Relaxed structures from a DFT study of the reaction CH4(g) + H* → CH3* + H2(g) (exchange with a surface group; the two bonds swap partners) at a surface Si atom at a step's edge on H-covered 4H-SiC(000-1) with bilayer steps

They can include metastable forms and reference structures, such as a clean host or a free molecule. Learned potentials proposed many of the starting structures, and made any amorphous part.

A slab (C81H76Si80), relaxed in r2SCAN+rVV10 with the first 96 atoms held:
237
Lattice="12.2996 0 0 0 21.3035 0 0 0 25" pbc="T T F"
H 0 0 6
H 3.075 0 6
H 6.15 0 6
H 9.225 0 6
H 1.537 2.663 6
H 4.612 2.663 6
H 7.687 2.663 6
H 10.762 2.663 6
H 0 5.326 6
H 3.075 5.326 6
H 6.15 5.326 6
H 9.225 5.326 6
H 1.537 7.989 6
H 4.612 7.989 6
H 7.687 7.989 6
H 10.762 7.989 6
H 0 10.652 6
H 3.075 10.652 6
H 6.15 10.652 6
H 9.225 10.652 6
H 1.537 13.315 6
H 4.612 13.315 6
H 7.687 13.315 6
H 10.762 13.315 6
H 0 15.978 6
H 3.075 15.978 6
H 6.15 15.978 6
H 9.225 15.978 6
H 1.537 18.641 6
H 4.612 18.641 6
H 7.687 18.641 6
H 10.762 18.641 6
Si 0 0 7.49
Si 3.075 0 7.49
Si 6.15 0 7.49
Si 9.225 0 7.49
Si 1.537 2.663 7.49
Si 4.612 2.663 7.49
Si 7.687 2.663 7.49
Si 10.762 2.663 7.49
Si 0 5.326 7.49
Si 3.075 5.326 7.49
Si 6.15 5.326 7.49
Si 9.225 5.326 7.49
Si 1.537 7.989 7.49
Si 4.612 7.989 7.49
Si 7.687 7.989 7.49
Si 10.762 7.989 7.49
Si 0 10.652 7.49
Si 3.075 10.652 7.49
Si 6.15 10.652 7.49
Si 9.225 10.652 7.49
Si 1.537 13.315 7.49
Si 4.612 13.315 7.49
Si 7.687 13.315 7.49
Si 10.762 13.315 7.49
Si 0 15.978 7.49
Si 3.075 15.978 7.49
Si 6.15 15.978 7.49
Si 9.225 15.978 7.49
Si 1.537 18.641 7.49
Si 4.612 18.641 7.49
Si 7.687 18.641 7.49
Si 10.762 18.641 7.49
C 0 1.775 8.117
C 3.075 1.775 8.117
C 6.15 1.775 8.117
C 9.225 1.775 8.117
C 1.537 4.438 8.117
C 4.612 4.438 8.117
C 7.687 4.438 8.117
C 10.762 4.438 8.117
C 0 7.101 8.117
C 3.075 7.101 8.117
C 6.15 7.101 8.117
C 9.225 7.101 8.117
C 1.537 9.764 8.117
C 4.612 9.764 8.117
C 7.687 9.764 8.117
C 10.762 9.764 8.117
C 0 12.427 8.117
C 3.075 12.427 8.117
C 6.15 12.427 8.117
C 9.225 12.427 8.117
C 1.537 15.09 8.117
C 4.612 15.09 8.117
C 7.687 15.09 8.117
C 10.762 15.09 8.117
C 0 17.753 8.117
C 3.075 17.753 8.117
C 6.15 17.753 8.117
C 9.225 17.753 8.117
C 1.537 20.416 8.117
C 4.612 20.416 8.117
C 7.687 20.416 8.117
C 10.762 20.416 8.117
Si 0 1.779 10.002
Si 3.075 1.779 10.002
Si 6.15 1.779 10.002
Si 9.225 1.779 10.002
Si 1.537 4.441 9.998
Si 4.613 4.441 9.998
Si 7.688 4.441 10
Si 10.762 4.441 9.998
Si 0 7.103 10
Si 3.075 7.103 10
Si 6.15 7.103 9.999
Si 9.225 7.103 10
Si 1.537 9.76 10
Si 4.612 9.76 10
Si 7.687 9.761 10
Si 10.762 9.76 10
Si 0 12.422 9.999
Si 3.075 12.422 9.999
Si 6.149 12.422 9.999
Si 9.225 12.422 9.999
Si 1.538 15.089 10.008
Si 4.612 15.088 10.008
Si 7.687 15.088 10.008
Si 10.762 15.088 10.008
Si 0 17.747 10.014
Si 3.075 17.746 10.014
Si 6.15 17.747 10.014
Si 9.225 17.747 10.014
Si 1.538 20.422 9.986
Si 4.613 20.422 9.986
Si 7.687 20.422 9.986
Si 10.762 20.422 9.986
C 1.538 0.889 10.591
C 4.612 0.889 10.591
C 7.687 0.889 10.591
C 10.762 0.889 10.591
C 0 3.555 10.591
C 3.075 3.555 10.591
C 6.15 3.555 10.591
C 9.225 3.554 10.59
C 1.537 6.216 10.583
C 4.613 6.216 10.583
C 7.687 6.217 10.582
C 10.762 6.216 10.583
C 0 8.874 10.632
C 3.075 8.874 10.632
C 6.15 8.874 10.632
C 9.224 8.874 10.632
C 1.538 11.533 10.63
C 4.612 11.533 10.63
C 7.687 11.533 10.63
C 10.762 11.533 10.63
C 0 14.194 10.628
C 3.075 14.194 10.629
C 6.15 14.194 10.629
C 9.225 14.194 10.629
C 0 19.537 10.567
C 3.075 19.537 10.567
C 6.15 19.537 10.568
C 9.225 19.537 10.567
C 1.537 16.866 10.664
C 4.613 16.866 10.664
C 7.687 16.866 10.664
C 10.762 16.866 10.664
H 1.538 0.883 11.692
H 4.612 0.883 11.692
H 7.687 0.884 11.692
H 10.762 0.884 11.692
H 0 3.558 11.693
H 3.075 3.558 11.693
H 6.15 3.558 11.692
H 9.226 3.555 11.69
H 1.538 6.2 11.682
H 4.613 6.2 11.683
H 7.687 6.203 11.681
H 10.762 6.2 11.683
H 0 19.584 11.661
H 3.075 19.584 11.661
H 6.15 19.584 11.661
H 9.225 19.584 11.661
Si 0 8.868 12.513
Si 3.075 8.868 12.513
Si 6.15 8.869 12.512
Si 9.224 8.869 12.512
Si 1.537 11.516 12.52
Si 4.612 11.516 12.521
Si 7.687 11.516 12.52
Si 10.762 11.516 12.52
Si 0 14.173 12.516
Si 3.075 14.173 12.517
Si 6.15 14.173 12.517
Si 9.225 14.173 12.517
Si 1.537 16.842 12.564
Si 4.612 16.842 12.565
Si 7.687 16.842 12.565
Si 10.762 16.842 12.564
H -0.001 7.466 13.039
H 3.076 7.466 13.039
H 6.15 7.467 13.038
H 9.224 7.467 13.038
C 1.537 9.735 13.122
C 4.612 9.735 13.121
C 7.687 9.736 13.121
C 10.762 9.736 13.121
C 0 12.397 13.117
C 3.075 12.397 13.117
C 6.15 12.397 13.117
C 9.225 12.397 13.117
C 1.537 15.049 13.115
C 4.612 15.049 13.115
C 7.687 15.049 13.115
C 10.762 15.049 13.115
C 0 17.6 13.313
C 3.075 17.6 13.313
C 6.15 17.6 13.313
C 9.225 17.6 13.313
H 0 18.69 13.3
H 3.075 18.69 13.299
H 6.149 18.691 13.299
H 9.225 18.691 13.3
H 8.687 5.012 13.675
H 6.917 5.042 13.779
H 7.786 3.492 13.891
C 7.819 4.551 14.142
H 1.538 9.738 14.221
H 4.612 9.737 14.221
H 7.687 9.737 14.22
H 10.762 9.738 14.22
H 0 12.405 14.217
H 3.075 12.405 14.218
H 6.15 12.405 14.218
H 9.225 12.405 14.218
H 1.537 15.038 14.216
H 4.612 15.038 14.216
H 7.688 15.038 14.216
H 10.762 15.037 14.216
H 0 17.3 14.37
H 3.074 17.3 14.37
H 6.149 17.301 14.37
H 9.225 17.301 14.37
H 7.884 4.668 15.222

A slab (C81H76Si80), relaxed in r2SCAN+rVV10 with the first 96 atoms held:
237
Lattice="12.2996 0 0 0 21.3035 0 0 0 25" pbc="T T F"
H 0 0 6
H 3.075 0 6
H 6.15 0 6
H 9.225 0 6
H 1.537 2.663 6
H 4.612 2.663 6
H 7.687 2.663 6
H 10.762 2.663 6
H 0 5.326 6
H 3.075 5.326 6
H 6.15 5.326 6
H 9.225 5.326 6
H 1.537 7.989 6
H 4.612 7.989 6
H 7.687 7.989 6
H 10.762 7.989 6
H 0 10.652 6
H 3.075 10.652 6
H 6.15 10.652 6
H 9.225 10.652 6
H 1.537 13.315 6
H 4.612 13.315 6
H 7.687 13.315 6
H 10.762 13.315 6
H 0 15.978 6
H 3.075 15.978 6
H 6.15 15.978 6
H 9.225 15.978 6
H 1.537 18.641 6
H 4.612 18.641 6
H 7.687 18.641 6
H 10.762 18.641 6
Si 0 0 7.49
Si 3.075 0 7.49
Si 6.15 0 7.49
Si 9.225 0 7.49
Si 1.537 2.663 7.49
Si 4.612 2.663 7.49
Si 7.687 2.663 7.49
Si 10.762 2.663 7.49
Si 0 5.326 7.49
Si 3.075 5.326 7.49
Si 6.15 5.326 7.49
Si 9.225 5.326 7.49
Si 1.537 7.989 7.49
Si 4.612 7.989 7.49
Si 7.687 7.989 7.49
Si 10.762 7.989 7.49
Si 0 10.652 7.49
Si 3.075 10.652 7.49
Si 6.15 10.652 7.49
Si 9.225 10.652 7.49
Si 1.537 13.315 7.49
Si 4.612 13.315 7.49
Si 7.687 13.315 7.49
Si 10.762 13.315 7.49
Si 0 15.978 7.49
Si 3.075 15.978 7.49
Si 6.15 15.978 7.49
Si 9.225 15.978 7.49
Si 1.537 18.641 7.49
Si 4.612 18.641 7.49
Si 7.687 18.641 7.49
Si 10.762 18.641 7.49
C 0 1.775 8.117
C 3.075 1.775 8.117
C 6.15 1.775 8.117
C 9.225 1.775 8.117
C 1.537 4.438 8.117
C 4.612 4.438 8.117
C 7.687 4.438 8.117
C 10.762 4.438 8.117
C 0 7.101 8.117
C 3.075 7.101 8.117
C 6.15 7.101 8.117
C 9.225 7.101 8.117
C 1.537 9.764 8.117
C 4.612 9.764 8.117
C 7.687 9.764 8.117
C 10.762 9.764 8.117
C 0 12.427 8.117
C 3.075 12.427 8.117
C 6.15 12.427 8.117
C 9.225 12.427 8.117
C 1.537 15.09 8.117
C 4.612 15.09 8.117
C 7.687 15.09 8.117
C 10.762 15.09 8.117
C 0 17.753 8.117
C 3.075 17.753 8.117
C 6.15 17.753 8.117
C 9.225 17.753 8.117
C 1.537 20.416 8.117
C 4.612 20.416 8.117
C 7.687 20.416 8.117
C 10.762 20.416 8.117
Si 0 1.779 10.002
Si 3.075 1.779 10.002
Si 6.15 1.779 10.002
Si 9.225 1.779 10.002
Si 1.537 4.441 9.998
Si 4.612 4.441 9.998
Si 7.687 4.441 9.998
Si 10.762 4.441 9.998
Si 0 7.103 10
Si 3.075 7.103 10
Si 6.15 7.103 10
Si 9.225 7.103 10
Si 1.537 9.76 10
Si 4.612 9.76 10
Si 7.687 9.76 10
Si 10.762 9.76 10
Si 0 12.422 9.999
Si 3.075 12.422 9.999
Si 6.149 12.422 9.999
Si 9.225 12.422 9.999
Si 1.537 15.089 10.008
Si 4.612 15.089 10.008
Si 7.687 15.088 10.008
Si 10.762 15.088 10.008
Si 0 17.746 10.014
Si 3.075 17.746 10.014
Si 6.15 17.746 10.014
Si 9.225 17.746 10.014
Si 1.538 20.422 9.986
Si 4.613 20.422 9.986
Si 7.687 20.422 9.986
Si 10.762 20.422 9.986
C 1.538 0.889 10.591
C 4.612 0.889 10.591
C 7.687 0.889 10.591
C 10.762 0.889 10.591
C 0 3.555 10.591
C 3.075 3.555 10.591
C 6.15 3.555 10.591
C 9.225 3.554 10.591
C 1.537 6.216 10.583
C 4.612 6.216 10.583
C 7.687 6.216 10.583
C 10.762 6.216 10.583
C 0 8.874 10.632
C 3.075 8.874 10.632
C 6.15 8.874 10.632
C 9.224 8.874 10.632
C 1.538 11.533 10.63
C 4.612 11.533 10.63
C 7.687 11.533 10.63
C 10.762 11.532 10.63
C 0 14.194 10.628
C 3.075 14.194 10.629
C 6.15 14.195 10.628
C 9.225 14.194 10.629
C 0 19.537 10.567
C 3.075 19.537 10.567
C 6.15 19.537 10.568
C 9.225 19.537 10.567
C 1.537 16.866 10.664
C 4.613 16.866 10.664
C 7.687 16.866 10.664
C 10.762 16.866 10.664
H 1.538 0.883 11.692
H 4.612 0.883 11.692
H 7.687 0.883 11.692
H 10.762 0.883 11.692
H 0 3.558 11.692
H 3.075 3.558 11.693
H 6.15 3.559 11.692
H 9.225 3.558 11.692
H 1.538 6.2 11.682
H 4.613 6.2 11.682
H 7.687 6.2 11.682
H 10.762 6.2 11.682
H 0 19.584 11.661
H 3.075 19.584 11.661
H 6.15 19.584 11.661
H 9.225 19.584 11.661
Si 0 8.868 12.513
Si 3.075 8.868 12.512
Si 6.15 8.869 12.514
Si 9.224 8.868 12.513
Si 1.537 11.516 12.52
Si 4.613 11.516 12.521
Si 7.687 11.516 12.52
Si 10.762 11.516 12.52
Si 0 14.173 12.516
Si 3.075 14.173 12.517
Si 6.15 14.173 12.516
Si 9.224 14.173 12.517
Si 1.537 16.842 12.564
Si 4.612 16.842 12.565
Si 7.687 16.842 12.565
Si 10.762 16.842 12.564
H 0 7.466 13.038
H 3.075 7.466 13.038
H 6.15 7.467 13.04
H 9.224 7.467 13.039
C 1.537 9.735 13.121
C 4.611 9.735 13.12
C 7.687 9.736 13.121
C 10.762 9.736 13.121
C 0 12.397 13.117
C 3.075 12.397 13.118
C 6.15 12.398 13.115
C 9.224 12.397 13.117
C 1.537 15.049 13.115
C 4.612 15.049 13.115
C 7.687 15.049 13.115
C 10.762 15.049 13.115
C 0 17.6 13.313
C 3.075 17.6 13.313
C 6.15 17.6 13.313
C 9.225 17.6 13.313
H 0 18.69 13.3
H 3.075 18.69 13.299
H 6.149 18.691 13.299
H 9.225 18.691 13.3
H 1.538 9.738 14.221
H 4.61 9.738 14.219
H 7.689 9.741 14.22
H 10.762 9.738 14.22
H 0 12.405 14.217
H 3.074 12.406 14.218
H 6.15 12.406 14.214
H 9.224 12.405 14.218
H 1.537 15.038 14.216
H 4.613 15.037 14.216
H 7.687 15.037 14.216
H 10.762 15.038 14.216
H 0 17.3 14.37
H 3.074 17.3 14.37
H 6.149 17.302 14.37
H 9.225 17.301 14.37
H 6.136 9.82 16.304
H 5.125 11.28 16.287
H 6.889 11.423 16.444
C 6.02 10.824 16.708
H 5.928 10.772 17.79

A slab (C81H76Si80), relaxed in r2SCAN+rVV10 with the first 96 atoms held:
237
Lattice="12.2996 0 0 0 21.3035 0 0 0 25" pbc="T T F"
H 0 0 6
H 3.075 0 6
H 6.15 0 6
H 9.225 0 6
H 1.537 2.663 6
H 4.612 2.663 6
H 7.687 2.663 6
H 10.762 2.663 6
H 0 5.326 6
H 3.075 5.326 6
H 6.15 5.326 6
H 9.225 5.326 6
H 1.537 7.989 6
H 4.612 7.989 6
H 7.687 7.989 6
H 10.762 7.989 6
H 0 10.652 6
H 3.075 10.652 6
H 6.15 10.652 6
H 9.225 10.652 6
H 1.537 13.315 6
H 4.612 13.315 6
H 7.687 13.315 6
H 10.762 13.315 6
H 0 15.978 6
H 3.075 15.978 6
H 6.15 15.978 6
H 9.225 15.978 6
H 1.537 18.641 6
H 4.612 18.641 6
H 7.687 18.641 6
H 10.762 18.641 6
Si 0 0 7.49
Si 3.075 0 7.49
Si 6.15 0 7.49
Si 9.225 0 7.49
Si 1.537 2.663 7.49
Si 4.612 2.663 7.49
Si 7.687 2.663 7.49
Si 10.762 2.663 7.49
Si 0 5.326 7.49
Si 3.075 5.326 7.49
Si 6.15 5.326 7.49
Si 9.225 5.326 7.49
Si 1.537 7.989 7.49
Si 4.612 7.989 7.49
Si 7.687 7.989 7.49
Si 10.762 7.989 7.49
Si 0 10.652 7.49
Si 3.075 10.652 7.49
Si 6.15 10.652 7.49
Si 9.225 10.652 7.49
Si 1.537 13.315 7.49
Si 4.612 13.315 7.49
Si 7.687 13.315 7.49
Si 10.762 13.315 7.49
Si 0 15.978 7.49
Si 3.075 15.978 7.49
Si 6.15 15.978 7.49
Si 9.225 15.978 7.49
Si 1.537 18.641 7.49
Si 4.612 18.641 7.49
Si 7.687 18.641 7.49
Si 10.762 18.641 7.49
C 0 1.775 8.117
C 3.075 1.775 8.117
C 6.15 1.775 8.117
C 9.225 1.775 8.117
C 1.537 4.438 8.117
C 4.612 4.438 8.117
C 7.687 4.438 8.117
C 10.762 4.438 8.117
C 0 7.101 8.117
C 3.075 7.101 8.117
C 6.15 7.101 8.117
C 9.225 7.101 8.117
C 1.537 9.764 8.117
C 4.612 9.764 8.117
C 7.687 9.764 8.117
C 10.762 9.764 8.117
C 0 12.427 8.117
C 3.075 12.427 8.117
C 6.15 12.427 8.117
C 9.225 12.427 8.117
C 1.537 15.09 8.117
C 4.612 15.09 8.117
C 7.687 15.09 8.117
C 10.762 15.09 8.117
C 0 17.753 8.117
C 3.075 17.753 8.117
C 6.15 17.753 8.117
C 9.225 17.753 8.117
C 1.537 20.416 8.117
C 4.612 20.416 8.117
C 7.687 20.416 8.117
C 10.762 20.416 8.117
Si 0 1.779 10.002
Si 3.075 1.779 10.002
Si 6.15 1.779 10.002
Si 9.225 1.779 10.002
Si 1.537 4.441 9.998
Si 4.612 4.441 9.998
Si 7.687 4.441 9.998
Si 10.762 4.441 9.998
Si 0 7.103 10
Si 3.075 7.104 10
Si 6.15 7.103 10
Si 9.225 7.103 10
Si 1.538 9.76 10
Si 4.612 9.761 9.999
Si 7.687 9.76 10
Si 10.762 9.76 10
Si 0 12.422 9.999
Si 3.075 12.422 9.999
Si 6.15 12.422 9.999
Si 9.225 12.422 9.999
Si 1.537 15.089 10.008
Si 4.612 15.088 10.008
Si 7.687 15.088 10.008
Si 10.762 15.088 10.008
Si 0 17.746 10.014
Si 3.075 17.746 10.014
Si 6.15 17.746 10.014
Si 9.225 17.746 10.014
Si 1.538 20.422 9.986
Si 4.612 20.422 9.986
Si 7.687 20.422 9.986
Si 10.762 20.422 9.986
C 1.538 0.889 10.591
C 4.612 0.889 10.591
C 7.687 0.889 10.591
C 10.762 0.889 10.591
C 0 3.555 10.591
C 3.075 3.555 10.591
C 6.15 3.555 10.591
C 9.225 3.555 10.591
C 1.537 6.216 10.583
C 4.612 6.216 10.583
C 7.687 6.216 10.583
C 10.762 6.216 10.583
C 0 8.874 10.633
C 3.075 8.874 10.631
C 6.15 8.874 10.632
C 9.224 8.874 10.632
C 1.538 11.533 10.63
C 4.612 11.533 10.629
C 7.687 11.533 10.63
C 10.762 11.532 10.63
C 0 14.194 10.628
C 3.075 14.194 10.629
C 6.15 14.194 10.629
C 9.225 14.194 10.629
C 0 19.537 10.567
C 3.075 19.537 10.567
C 6.15 19.537 10.568
C 9.225 19.537 10.567
C 1.537 16.866 10.664
C 4.613 16.866 10.664
C 7.687 16.866 10.664
C 10.762 16.866 10.664
H 1.538 0.883 11.692
H 4.612 0.883 11.692
H 7.687 0.883 11.692
H 10.762 0.883 11.692
H 0 3.558 11.692
H 3.075 3.558 11.693
H 6.15 3.559 11.692
H 9.225 3.558 11.692
H 1.538 6.2 11.682
H 4.613 6.2 11.682
H 7.687 6.2 11.682
H 10.762 6.2 11.682
H 0 19.584 11.661
H 3.075 19.584 11.661
H 6.15 19.584 11.661
H 9.225 19.584 11.661
Si 0 8.868 12.513
Si 3.076 8.868 12.512
Si 6.149 8.869 12.513
Si 9.224 8.868 12.513
Si 1.538 11.516 12.52
Si 4.612 11.516 12.519
Si 7.687 11.516 12.521
Si 10.762 11.516 12.52
Si 0 14.172 12.516
Si 3.075 14.173 12.517
Si 6.15 14.173 12.517
Si 9.225 14.173 12.517
Si 1.537 16.842 12.564
Si 4.612 16.842 12.565
Si 7.687 16.842 12.565
Si 10.762 16.842 12.564
H 0 7.466 13.039
H 3.076 7.464 13.031
H 6.149 7.467 13.037
H 9.224 7.466 13.039
C 1.538 9.735 13.122
C 4.612 9.737 13.119
C 7.687 9.735 13.122
C 10.762 9.735 13.121
C 0 12.397 13.117
C 3.075 12.397 13.117
C 6.15 12.397 13.117
C 9.225 12.397 13.117
C 1.537 15.049 13.115
C 4.612 15.049 13.115
C 7.687 15.049 13.115
C 10.762 15.049 13.115
C 0 17.6 13.313
C 3.075 17.599 13.313
C 6.15 17.6 13.313
C 9.225 17.6 13.313
H 0 18.69 13.3
H 3.075 18.69 13.299
H 6.149 18.691 13.299
H 9.225 18.69 13.3
H 1.539 9.74 14.222
H 4.61 9.741 14.218
H 7.685 9.737 14.221
H 10.762 9.738 14.221
H 0 12.405 14.217
H 3.076 12.404 14.217
H 6.149 12.404 14.217
H 9.225 12.405 14.218
H 1.537 15.038 14.216
H 4.612 15.037 14.216
H 7.688 15.038 14.216
H 10.762 15.037 14.216
H 0 17.3 14.37
H 3.074 17.3 14.37
H 6.149 17.302 14.37
H 9.225 17.301 14.37
H 4.842 7.393 15.396
H 3.21 7.92 15.845
C 4.22 7.752 16.214
H 4.628 8.684 16.602
H 4.197 7.01 17.009

A slab (C81H74Si80), relaxed in r2SCAN+rVV10 with the first 96 atoms held:
235
Lattice="12.2996 0 0 0 21.3035 0 0 0 25" pbc="T T F"
H 0 0 6
H 3.075 0 6
H 6.15 0 6
H 9.225 0 6
H 1.537 2.663 6
H 4.612 2.663 6
H 7.687 2.663 6
H 10.762 2.663 6
H 0 5.326 6
H 3.075 5.326 6
H 6.15 5.326 6
H 9.225 5.326 6
H 1.537 7.989 6
H 4.612 7.989 6
H 7.687 7.989 6
H 10.762 7.989 6
H 0 10.652 6
H 3.075 10.652 6
H 6.15 10.652 6
H 9.225 10.652 6
H 1.537 13.315 6
H 4.612 13.315 6
H 7.687 13.315 6
H 10.762 13.315 6
H 0 15.978 6
H 3.075 15.978 6
H 6.15 15.978 6
H 9.225 15.978 6
H 1.537 18.641 6
H 4.612 18.641 6
H 7.687 18.641 6
H 10.762 18.641 6
Si 0 0 7.49
Si 3.075 0 7.49
Si 6.15 0 7.49
Si 9.225 0 7.49
Si 1.537 2.663 7.49
Si 4.612 2.663 7.49
Si 7.687 2.663 7.49
Si 10.762 2.663 7.49
Si 0 5.326 7.49
Si 3.075 5.326 7.49
Si 6.15 5.326 7.49
Si 9.225 5.326 7.49
Si 1.537 7.989 7.49
Si 4.612 7.989 7.49
Si 7.687 7.989 7.49
Si 10.762 7.989 7.49
Si 0 10.652 7.49
Si 3.075 10.652 7.49
Si 6.15 10.652 7.49
Si 9.225 10.652 7.49
Si 1.537 13.315 7.49
Si 4.612 13.315 7.49
Si 7.687 13.315 7.49
Si 10.762 13.315 7.49
Si 0 15.978 7.49
Si 3.075 15.978 7.49
Si 6.15 15.978 7.49
Si 9.225 15.978 7.49
Si 1.537 18.641 7.49
Si 4.612 18.641 7.49
Si 7.687 18.641 7.49
Si 10.762 18.641 7.49
C 0 1.775 8.117
C 3.075 1.775 8.117
C 6.15 1.775 8.117
C 9.225 1.775 8.117
C 1.537 4.438 8.117
C 4.612 4.438 8.117
C 7.687 4.438 8.117
C 10.762 4.438 8.117
C 0 7.101 8.117
C 3.075 7.101 8.117
C 6.15 7.101 8.117
C 9.225 7.101 8.117
C 1.537 9.764 8.117
C 4.612 9.764 8.117
C 7.687 9.764 8.117
C 10.762 9.764 8.117
C 0 12.427 8.117
C 3.075 12.427 8.117
C 6.15 12.427 8.117
C 9.225 12.427 8.117
C 1.537 15.09 8.117
C 4.612 15.09 8.117
C 7.687 15.09 8.117
C 10.762 15.09 8.117
C 0 17.753 8.117
C 3.075 17.753 8.117
C 6.15 17.753 8.117
C 9.225 17.753 8.117
C 1.537 20.416 8.117
C 4.612 20.416 8.117
C 7.687 20.416 8.117
C 10.762 20.416 8.117
Si 0 1.779 10.002
Si 3.074 1.778 10.002
Si 6.15 1.779 10.002
Si 9.225 1.778 10.002
Si 1.537 4.442 9.998
Si 4.611 4.438 9.994
Si 7.689 4.438 9.995
Si 10.762 4.441 9.998
Si 0 7.105 10
Si 3.072 7.105 9.997
Si 6.15 7.101 10.003
Si 9.227 7.105 9.997
Si 1.537 9.762 9.999
Si 4.617 9.755 10.009
Si 7.683 9.755 10.009
Si 10.762 9.763 9.999
Si 0 12.424 9.998
Si 3.076 12.422 9.998
Si 6.15 12.423 9.998
Si 9.224 12.422 9.998
Si 1.538 15.09 10.008
Si 4.613 15.09 10.008
Si 7.687 15.09 10.008
Si 10.762 15.09 10.008
Si 0 17.747 10.013
Si 3.075 17.747 10.014
Si 6.15 17.747 10.014
Si 9.225 17.747 10.013
Si 1.537 20.422 9.986
Si 4.612 20.422 9.986
Si 7.687 20.422 9.986
Si 10.762 20.422 9.986
C 1.537 0.889 10.591
C 4.612 0.889 10.591
C 7.687 0.889 10.591
C 10.763 0.889 10.591
C 0 3.555 10.591
C 3.074 3.554 10.591
C 6.15 3.555 10.59
C 9.225 3.554 10.591
C 1.537 6.216 10.582
C 4.608 6.212 10.571
C 7.692 6.212 10.572
C 10.763 6.216 10.583
C 0 8.875 10.632
C 3.073 8.874 10.632
C 9.226 8.875 10.632
C 1.538 11.535 10.63
C 4.614 11.533 10.629
C 7.686 11.533 10.629
C 10.762 11.535 10.629
C 0 14.197 10.628
C 3.075 14.196 10.628
C 6.15 14.196 10.628
C 9.224 14.196 10.628
C 0 19.537 10.567
C 3.075 19.537 10.567
C 6.15 19.537 10.567
C 9.225 19.538 10.567
C 6.15 8.857 10.667
C 1.537 16.868 10.663
C 4.613 16.868 10.663
C 7.687 16.868 10.664
C 10.762 16.868 10.663
H 1.537 0.883 11.692
H 4.612 0.883 11.692
H 7.687 0.883 11.692
H 10.762 0.883 11.692
H 0 3.558 11.692
H 3.076 3.557 11.692
H 6.15 3.559 11.692
H 9.224 3.557 11.692
H 1.537 6.203 11.682
H 4.589 6.189 11.667
H 7.707 6.188 11.668
H 10.762 6.202 11.682
H 0 19.584 11.661
H 3.075 19.585 11.661
H 6.15 19.584 11.661
H 9.225 19.584 11.661
Si 0 8.875 12.513
Si 3.072 8.88 12.512
Si 9.229 8.881 12.511
Si 1.537 11.524 12.519
Si 4.611 11.524 12.518
Si 7.689 11.525 12.518
Si 10.763 11.525 12.519
Si 0 14.18 12.516
Si 3.074 14.179 12.516
Si 6.15 14.178 12.517
Si 9.225 14.18 12.516
Si 6.15 8.855 12.572
Si 1.537 16.848 12.564
Si 4.613 16.847 12.564
Si 7.687 16.847 12.564
Si 10.762 16.848 12.563
H 0 7.475 13.041
H 3.057 7.479 13.037
H 9.246 7.479 13.037
C 1.535 9.745 13.121
C 10.765 9.746 13.12
C 4.604 9.753 13.123
C 7.696 9.753 13.123
C 0 12.406 13.116
C 3.074 12.406 13.115
C 6.15 12.404 13.116
C 9.226 12.407 13.115
C 1.537 15.057 13.114
C 4.612 15.055 13.114
C 7.688 15.055 13.115
C 10.763 15.057 13.114
C 0 17.607 13.312
C 3.075 17.605 13.312
C 6.15 17.606 13.313
C 9.225 17.606 13.313
H 0 18.697 13.303
H 3.076 18.696 13.302
H 6.149 18.696 13.302
H 9.224 18.696 13.303
H 5.284 6.613 13.43
H 7.055 6.648 13.462
C 6.155 7.251 13.57
H 1.537 9.747 14.22
H 10.764 9.747 14.22
H 4.584 9.765 14.223
H 7.716 9.765 14.223
H 0 12.412 14.216
H 3.076 12.412 14.216
H 6.15 12.41 14.216
H 9.224 12.412 14.216
H 1.537 15.044 14.215
H 4.612 15.043 14.215
H 7.688 15.043 14.215
H 10.762 15.044 14.214
H 0 17.304 14.368
H 3.075 17.303 14.369
H 6.15 17.304 14.369
H 9.225 17.303 14.369
H 6.128 7.593 14.611
